Relaxed crystal structures

ErTiO3Br (C2/m), relaxed in r2SCAN:
{"group": "C2/m", "cell": {"a": 9.823, "b": 3.891, "c": 10.089, "beta": 106.55}, "sites": [["Er", "4i", 0.2236, 0, 0.217], ["Ti", "4i", 0.3812, 0, 0.5679], ["O", "4i", 0.1692, 0, 0.4364], ["O", "4i", 0.3448, 0, 0.7387], ["O", "4i", 0.423, 0, 0.3789], ["Br", "4i", 0.1091, 0, 0.9002]]}

Na4TiO4 (Cmcm), relaxed in r2SCAN:
{"group": "Cmcm", "cell": {"a": 8.752, "b": 8.599, "c": 6.661}, "sites": [["Ti", "4c", 0, 0.3299, 0.25], ["O", "8f", 0, 0.2067, 0.024], ["O", "8g", 0.1774, 0.4414, 0.25], ["Na", "8e", 0.1628, 0, 0], ["Na", "8g", 0.3474, 0.212, 0.25]]}
